Relaxed structures from a DFT study of an adlayer of NH2 on Al-terminated RuAl(100)

They can include metastable forms and reference structures, such as a clean host or a free molecule. Learned potentials proposed many of the starting structures, and made any amorphous part.

A slab (Al48H30N15Ru36), relaxed in rev-vdW-DF2 with the first 48 atoms held:
129
Lattice="10.7907 0 0 -4.1503 9.9606 0 0 0 25" pbc="T T F"
Al 0 0 6
Al 4.15 0.83 6
Al 8.3 1.66 6
Al 1.66 2.49 6
Al 5.81 3.32 6
Al -0.83 4.15 6
Al 3.32 4.98 6
Al 7.471 5.81 6
Al 0.83 6.64 6
Al 4.98 7.471 6
Al -1.66 8.3 6
Al 2.49 9.131 6
Ru 2.075 0.415 7.496
Ru 6.225 1.245 7.496
Ru -0.415 2.075 7.496
Ru 3.735 2.905 7.496
Ru 7.886 3.735 7.496
Ru 1.245 4.565 7.496
Ru 5.395 5.395 7.496
Ru -1.245 6.225 7.496
Ru 2.905 7.056 7.496
Ru 7.055 7.886 7.496
Ru 0.415 8.716 7.496
Ru 4.565 9.546 7.496
Al 0 0 8.993
Al 4.15 0.83 8.993
Al 8.3 1.66 8.993
Al 1.66 2.49 8.993
Al 5.81 3.32 8.993
Al -0.83 4.15 8.993
Al 3.32 4.98 8.993
Al 7.471 5.81 8.993
Al 0.83 6.64 8.993
Al 4.98 7.471 8.993
Al -1.66 8.3 8.993
Al 2.49 9.131 8.993
Ru 2.075 0.415 10.489
Ru 6.225 1.245 10.489
Ru -0.415 2.075 10.489
Ru 3.735 2.905 10.489
Ru 7.886 3.735 10.489
Ru 1.245 4.565 10.489
Ru 5.395 5.395 10.489
Ru -1.245 6.225 10.489
Ru 2.905 7.056 10.489
Ru 7.055 7.886 10.489
Ru 0.415 8.716 10.489
Ru 4.565 9.546 10.489
Al 3.347 4.917 11.892
Al 0.792 6.644 11.944
Al -1.665 8.31 11.924
Al 4.176 0.89 11.977
Al 8.238 1.698 11.974
Al 1.6 2.47 12.023
Al 5.828 3.293 11.989
Al -0.804 4.132 12.009
Al 7.435 5.741 11.98
Al 5.023 7.567 11.992
Al 2.517 9.151 11.983
Al -4.102 9.937 11.969
Ru 2.954 6.954 13.331
Ru 5.322 5.468 13.434
Ru -1.318 6.251 13.434
Ru 0.367 8.777 13.419
Ru 2.115 0.336 13.543
Ru -0.49 1.986 13.51
Ru 3.638 2.918 13.512
Ru 1.403 4.639 13.499
Ru 7.15 7.856 13.505
Ru 4.628 9.707 13.545
Ru 6.212 1.201 13.592
Ru 7.918 3.699 13.624
Al 5.69 3.388 14.7
Al -0.666 4.229 14.797
Al 0.65 6.777 14.758
Al 2.528 8.902 14.778
Al 7.469 5.81 14.931
Al 4.11 0.836 14.983
Al 5.013 7.542 14.972
Al 1.604 2.408 15.09
Al 6.684 9.832 15.135
Al -1.701 8.278 15.338
Al 8.361 1.289 15.591
N 1.945 5.644 15.67
N 6.471 1.105 15.798
N 8.106 3.162 15.753
Al 3.574 4.548 15.753
H 2.354 6.509 16.067
H 7.278 3.342 16.336
H 8.854 3.588 16.328
N 4.479 6.164 16.349
N -0.148 7.493 16.33
H 6.229 0.263 16.352
N 0.643 1.255 16.386
H 6.128 1.88 16.376
H 1.247 5.267 16.356
N 5.815 8.592 16.392
N 5.267 3.576 16.576
N 2.471 3.296 16.704
N -0.382 4.443 16.715
H 0.26 8.339 16.741
N 2.623 8.48 16.658
N 7.407 5.809 16.82
H 5.404 6.029 16.796
N 3.981 0.791 16.881
H -0.125 1.726 16.876
H 3.929 6.792 16.956
H 6.408 7.985 16.964
H 5.154 9.075 17.017
H 1.285 0.901 17.107
H 2.954 2.493 17.14
H 4.834 2.809 17.105
H -0.419 6.859 17.088
H 3.171 0.239 17.196
H 5.718 4.226 17.224
H -1.056 5.058 17.183
H 7.787 6.671 17.238
N -2.282 8.616 17.182
H 3.286 9.004 17.245
H -0.224 3.652 17.345
H 1.91 8.079 17.263
H 1.791 3.667 17.372
H 7.666 5.028 17.424
H 4.75 0.546 17.509
N 8.641 0.908 17.475
H -3.097 9.046 17.609
H -1.628 8.379 17.929
H 9.488 0.822 18.036
H 7.949 1.379 18.067

A slab (Al48H30N15Ru36), relaxed in rev-vdW-DF2 with the first 48 atoms held:
129
Lattice="10.7907 0 0 -4.1503 9.9606 0 0 0 25" pbc="T T F"
Al 0 0 6
Al 4.15 0.83 6
Al 8.3 1.66 6
Al 1.66 2.49 6
Al 5.81 3.32 6
Al -0.83 4.15 6
Al 3.32 4.98 6
Al 7.471 5.81 6
Al 0.83 6.64 6
Al 4.98 7.471 6
Al -1.66 8.3 6
Al 2.49 9.131 6
Ru 2.075 0.415 7.496
Ru 6.225 1.245 7.496
Ru -0.415 2.075 7.496
Ru 3.735 2.905 7.496
Ru 7.886 3.735 7.496
Ru 1.245 4.565 7.496
Ru 5.395 5.395 7.496
Ru -1.245 6.225 7.496
Ru 2.905 7.056 7.496
Ru 7.055 7.886 7.496
Ru 0.415 8.716 7.496
Ru 4.565 9.546 7.496
Al 0 0 8.993
Al 4.15 0.83 8.993
Al 8.3 1.66 8.993
Al 1.66 2.49 8.993
Al 5.81 3.32 8.993
Al -0.83 4.15 8.993
Al 3.32 4.98 8.993
Al 7.471 5.81 8.993
Al 0.83 6.64 8.993
Al 4.98 7.471 8.993
Al -1.66 8.3 8.993
Al 2.49 9.131 8.993
Ru 2.075 0.415 10.489
Ru 6.225 1.245 10.489
Ru -0.415 2.075 10.489
Ru 3.735 2.905 10.489
Ru 7.886 3.735 10.489
Ru 1.245 4.565 10.489
Ru 5.395 5.395 10.489
Ru -1.245 6.225 10.489
Ru 2.905 7.056 10.489
Ru 7.055 7.886 10.489
Ru 0.415 8.716 10.489
Ru 4.565 9.546 10.489
Al 4.199 0.788 11.895
Al 1.636 2.543 11.92
Al 7.497 5.805 11.901
Al 8.314 1.615 12.002
Al 5.745 3.336 11.954
Al -0.83 4.165 11.974
Al 3.327 4.978 12.032
Al 0.888 6.58 12.023
Al 4.938 7.5 11.991
Al -1.698 8.364 11.989
Al 2.515 9.11 12.015
Al 6.641 9.949 11.977
Ru -0.405 2.111 13.435
Ru -1.303 6.238 13.423
Ru 2.215 0.656 13.526
Ru 6.204 1.309 13.479
Ru 3.708 2.743 13.464
Ru 7.742 3.701 13.467
Ru 5.542 5.454 13.479
Ru 7.048 7.841 13.474
Ru 0.355 8.703 13.457
Ru 1.278 4.465 13.634
Ru 2.93 7.042 13.582
Ru 4.564 9.53 13.607
Al 0.153 0.048 14.713
Al -0.987 4.15 14.813
Al 8.338 1.689 14.905
Al 3.504 4.899 14.873
Al 0.629 6.637 14.857
Al 2.32 9.084 14.89
Al -1.717 8.341 15.035
Al 4.228 0.667 15.158
Al 7.572 5.799 15.152
Al 5.268 7.343 15.212
Al 5.726 3.446 15.413
N 3.122 6.577 15.736
N 4.77 9.082 15.739
Al 1.827 1.986 15.822
N 1.526 3.854 15.773
H 0.619 4.005 16.306
H 2.236 6.562 16.284
H 3.924 9.165 16.346
H 5.484 9.533 16.324
N 5.356 1.748 16.35
H 2.201 4.301 16.412
N -2.405 7.077 16.395
N -0.808 9.426 16.45
N 0.379 0.795 16.499
N 4.282 4.227 16.497
N 7.01 4.425 16.5
H 3.829 6.763 16.494
H 6.26 1.328 16.582
N -0.953 4.066 16.728
H 7.963 4.064 16.66
H -0.483 1.281 16.833
N 8.365 1.609 16.823
N 0.516 6.577 16.762
N 2.288 9.06 16.825
H -1.554 6.793 16.908
H -0.152 8.811 16.941
H -3.105 7.457 17.046
H 3.808 3.492 17.063
H 4.537 5.009 17.108
N 5.483 6.999 17.145
H 4.857 1.954 17.23
H -1.126 3.181 17.209
H -1.441 9.789 17.169
H 0.735 0.259 17.3
H 8.04 0.749 17.272
H 7.887 2.365 17.315
H -1.141 4.852 17.347
H 0.565 5.71 17.295
H 6.645 4.676 17.426
H 0.851 7.338 17.351
H 2.551 8.246 17.378
H 1.733 9.683 17.405
N 2.669 2.145 17.585
H 6.043 6.32 17.655
H 5.363 7.81 17.757
H 2.954 1.359 18.172
H 2.05 2.711 18.179

A slab (Al48H32N16Ru36), relaxed in rev-vdW-DF2 with the first 48 atoms held:
132
Lattice="10.7907 0 0 -4.1503 9.9606 0 0 0 25" pbc="T T F"
Al 0 0 6
Al 4.15 0.83 6
Al 8.3 1.66 6
Al 1.66 2.49 6
Al 5.81 3.32 6
Al -0.83 4.15 6
Al 3.32 4.98 6
Al 7.471 5.81 6
Al 0.83 6.64 6
Al 4.98 7.471 6
Al -1.66 8.3 6
Al 2.49 9.131 6
Ru 2.075 0.415 7.496
Ru 6.225 1.245 7.496
Ru -0.415 2.075 7.496
Ru 3.735 2.905 7.496
Ru 7.886 3.735 7.496
Ru 1.245 4.565 7.496
Ru 5.395 5.395 7.496
Ru -1.245 6.225 7.496
Ru 2.905 7.056 7.496
Ru 7.055 7.886 7.496
Ru 0.415 8.716 7.496
Ru 4.565 9.546 7.496
Al 0 0 8.993
Al 4.15 0.83 8.993
Al 8.3 1.66 8.993
Al 1.66 2.49 8.993
Al 5.81 3.32 8.993
Al -0.83 4.15 8.993
Al 3.32 4.98 8.993
Al 7.471 5.81 8.993
Al 0.83 6.64 8.993
Al 4.98 7.471 8.993
Al -1.66 8.3 8.993
Al 2.49 9.131 8.993
Ru 2.075 0.415 10.489
Ru 6.225 1.245 10.489
Ru -0.415 2.075 10.489
Ru 3.735 2.905 10.489
Ru 7.886 3.735 10.489
Ru 1.245 4.565 10.489
Ru 5.395 5.395 10.489
Ru -1.245 6.225 10.489
Ru 2.905 7.056 10.489
Ru 7.055 7.886 10.489
Ru 0.415 8.716 10.489
Ru 4.565 9.546 10.489
Al 7.486 5.797 11.828
Al 4.16 0.809 11.911
Al 5.777 3.289 11.873
Al -1.645 8.345 11.88
Al 0 0.017 12.012
Al 8.337 1.653 12.003
Al 1.637 2.516 12.009
Al -0.83 4.144 12.016
Al 3.314 4.991 12.011
Al 0.842 6.604 12.007
Al 4.979 7.482 12.002
Al 2.503 9.107 12.006
Ru 5.582 5.311 13.448
Ru 7.223 7.796 13.446
Ru 2.175 0.431 13.486
Ru 6.159 1.281 13.453
Ru 3.804 2.837 13.459
Ru 7.674 3.786 13.512
Ru -1.44 6.316 13.509
Ru 0.301 8.702 13.479
Ru -0.4 2.106 13.562
Ru 1.251 4.573 13.576
Ru 2.934 7.064 13.555
Ru 4.589 9.558 13.557
Al -1.038 4.189 14.835
Al 0.634 6.655 14.847
Al 2.325 9.135 14.837
Al 8.139 1.685 14.852
Al 3.536 4.926 14.864
Al 5.189 7.391 14.867
Al -3.984 9.876 14.883
Al 4.184 0.761 15.134
Al 1.936 2.378 15.129
Al 5.64 3.387 15.478
Al 7.337 5.883 15.521
Al -1.801 8.427 15.482
N -0.142 1.624 15.687
N 1.469 4.129 15.697
N 3.166 6.604 15.699
N 4.857 9.082 15.705
H 9.783 1.663 16.284
H 0.587 4.112 16.285
H 2.119 4.59 16.345
H 2.288 6.603 16.286
H 3.973 9.072 16.29
H 0.573 1.814 16.43
H 3.849 6.982 16.369
H 5.546 9.439 16.387
N 5.27 1.746 16.451
N -0.49 9.37 16.538
H 6.192 1.319 16.576
H 7.905 3.835 16.606
N 4.158 4.181 16.561
N 6.975 4.261 16.595
H -1.19 6.401 16.605
N 5.864 6.725 16.604
N -2.131 6.805 16.59
N -3.217 9.299 16.613
H 0.463 9.003 16.661
N 8.178 1.56 16.784
N -0.956 4.069 16.78
N 0.724 6.56 16.786
N 2.404 9.01 16.784
H 3.605 3.37 16.89
H 1.245 0.182 17.109
N 2.234 2.034 17.102
H 5.439 5.951 17.105
H -1.097 3.166 17.233
H 2.228 8.119 17.248
H 8.142 0.658 17.253
H 0.524 5.682 17.266
H 0.331 7.316 17.343
H 6.019 7.463 17.293
H -3.536 8.635 17.316
H 4.872 1.904 17.385
H 7.719 2.241 17.384
H -1.39 4.778 17.365
H 4.237 4.814 17.363
H 2.11 9.748 17.419
H -0.816 9.635 17.477
H 2.761 1.348 17.637
H 6.716 4.43 17.578
H -2.379 6.997 17.572
H 1.884 2.738 17.761

A slab (Al48H32N16Ru36), relaxed in rev-vdW-DF2 with the first 48 atoms held:
132
Lattice="10.7907 0 0 -4.1503 9.9606 0 0 0 25" pbc="T T F"
Al 0 0 6
Al 4.15 0.83 6
Al 8.3 1.66 6
Al 1.66 2.49 6
Al 5.81 3.32 6
Al -0.83 4.15 6
Al 3.32 4.98 6
Al 7.471 5.81 6
Al 0.83 6.64 6
Al 4.98 7.471 6
Al -1.66 8.3 6
Al 2.49 9.131 6
Ru 2.075 0.415 7.496
Ru 6.225 1.245 7.496
Ru -0.415 2.075 7.496
Ru 3.735 2.905 7.496
Ru 7.886 3.735 7.496
Ru 1.245 4.565 7.496
Ru 5.395 5.395 7.496
Ru -1.245 6.225 7.496
Ru 2.905 7.056 7.496
Ru 7.055 7.886 7.496
Ru 0.415 8.716 7.496
Ru 4.565 9.546 7.496
Al 0 0 8.993
Al 4.15 0.83 8.993
Al 8.3 1.66 8.993
Al 1.66 2.49 8.993
Al 5.81 3.32 8.993
Al -0.83 4.15 8.993
Al 3.32 4.98 8.993
Al 7.471 5.81 8.993
Al 0.83 6.64 8.993
Al 4.98 7.471 8.993
Al -1.66 8.3 8.993
Al 2.49 9.131 8.993
Ru 2.075 0.415 10.489
Ru 6.225 1.245 10.489
Ru -0.415 2.075 10.489
Ru 3.735 2.905 10.489
Ru 7.886 3.735 10.489
Ru 1.245 4.565 10.489
Ru 5.395 5.395 10.489
Ru -1.245 6.225 10.489
Ru 2.905 7.056 10.489
Ru 7.055 7.886 10.489
Ru 0.415 8.716 10.489
Ru 4.565 9.546 10.489
Al 4.177 0.801 11.887
Al 5.77 3.352 11.929
Al 7.496 5.782 11.887
Al -1.7 8.332 11.93
Al -0.001 0.009 12.016
Al 8.349 1.625 12.001
Al 1.628 2.524 11.984
Al -0.818 4.13 12.008
Al 3.32 4.99 12.015
Al 0.879 6.605 12.001
Al 4.948 7.504 11.984
Al 2.503 9.11 12.008
Ru 6.157 1.304 13.441
Ru 3.771 2.804 13.449
Ru -1.314 6.285 13.441
Ru 7.091 7.784 13.45
Ru 2.204 0.472 13.469
Ru 7.753 3.714 13.468
Ru 5.524 5.452 13.469
Ru 0.282 8.695 13.469
Ru -0.377 2.092 13.557
Ru 1.263 4.56 13.577
Ru 2.943 7.072 13.556
Ru 4.583 9.541 13.578
Al -1.005 4.162 14.83
Al 2.315 9.142 14.83
Al 8.147 1.672 14.854
Al 3.502 4.92 14.854
Al 0.677 6.651 14.854
Al -3.967 9.9 14.855
Al 4.19 0.759 15.141
Al 7.511 5.74 15.14
Al 1.922 2.387 15.178
Al 5.243 7.368 15.18
Al 5.632 3.431 15.414
Al -1.838 8.411 15.414
N -0.113 1.638 15.702
N 1.481 4.151 15.721
N 3.208 6.62 15.703
N 4.801 9.132 15.721
H 9.81 1.703 16.291
H 0.593 4.128 16.307
H 2.341 6.686 16.291
H 3.913 9.109 16.307
N 5.272 1.781 16.415
H 2.133 4.616 16.366
N -2.198 6.76 16.415
H 5.453 9.597 16.366
H 0.615 1.748 16.463
N 4.198 4.233 16.532
N 6.937 4.38 16.495
H 3.935 6.726 16.463
N -3.272 9.213 16.532
N -0.534 9.36 16.495
H 6.201 1.379 16.57
H 7.879 3.993 16.637
H -1.269 6.358 16.57
H 0.408 8.971 16.637
N 8.179 1.607 16.78
N -0.961 4.071 16.779
N 0.71 6.587 16.78
N 2.358 9.052 16.779
H 3.668 3.486 16.997
H 6.987 8.466 16.998
N 2.237 2.033 17.118
N 5.558 7.013 17.12
H 4.445 4.966 17.202
H -3.025 9.947 17.202
H 8.05 0.729 17.28
H 4.854 1.964 17.336
H 7.741 2.342 17.329
H -1.094 3.179 17.253
H 0.581 5.709 17.28
H -2.617 6.944 17.336
H 0.271 7.322 17.33
H 2.226 8.16 17.253
H 6.586 4.621 17.43
H -1.325 4.8 17.387
H -0.886 9.601 17.43
H 1.992 9.781 17.385
H 2.703 1.296 17.643
H 6.024 6.278 17.645
H 1.906 2.733 17.789
H 5.227 7.713 17.79
